Relaxed crystal structures

CoOs3Si4 (R3), relaxed in r2SCAN:
{"group": "R3", "cell": {"a": 6.578, "c": 8.218}, "sites": [["Os", "9b", 0.0105, 0.7489, 0], ["Co", "3a", 0, 0, 0.5097], ["Si", "3a", 0, 0, 0.2217], ["Si", "9b", 0.1009, 0.384, 0.4326]]}

Re3CoSi4 (R3), relaxed in r2SCAN:
{"group": "R3", "cell": {"a": 6.646, "c": 8.143}, "sites": [["Re", "9b", 0.01, 0.7564, 0], ["Co", "3a", 0, 0, 0.5136], ["Si", "3a", 0, 0, 0.2347], ["Si", "9b", 0.0992, 0.3808, 0.4257]]}

CoRu3Si4 (Im-3m), relaxed in r2SCAN:
{"group": "Im-3m", "cell": {"a": 5.779}, "sites": [["Co", "2a", 0, 0, 0], ["Ru", "6b", 0, 0.5, 0.5], ["Si", "8c", 0.25, 0.25, 0.25]]}

Co3IrSi8 (Pm-3m), relaxed in r2SCAN:
{"group": "Pm-3m", "cell": {"a": 5.408}, "sites": [["Ir", "1a", 0, 0, 0], ["Co", "3c", 0, 0.5, 0.5], ["Si", "8g", 0.2592, 0.2592, 0.2592]]}

Co3NiSi8 (I4/mmm), relaxed in r2SCAN:
{"group": "I4/mmm", "cell": {"a": 5.326, "c": 10.633}, "sites": [["Ni", "2a", 0, 0, 0], ["Co", "2b", 0, 0, 0.5], ["Co", "4d", 0, 0.5, 0.25], ["Si", "16m", 0.2521, 0.2521, 0.1261]]}

Co3NiSi8 (P4/mmm), relaxed in r2SCAN:
{"group": "P4/mmm", "cell": {"a": 5.446, "c": 5.054}, "sites": [["Ni", "1a", 0, 0, 0], ["Co", "1c", 0.5, 0.5, 0], ["Co", "2f", 0, 0.5, 0], ["Si", "8r", 0.2516, 0.2516, 0.2692]]}
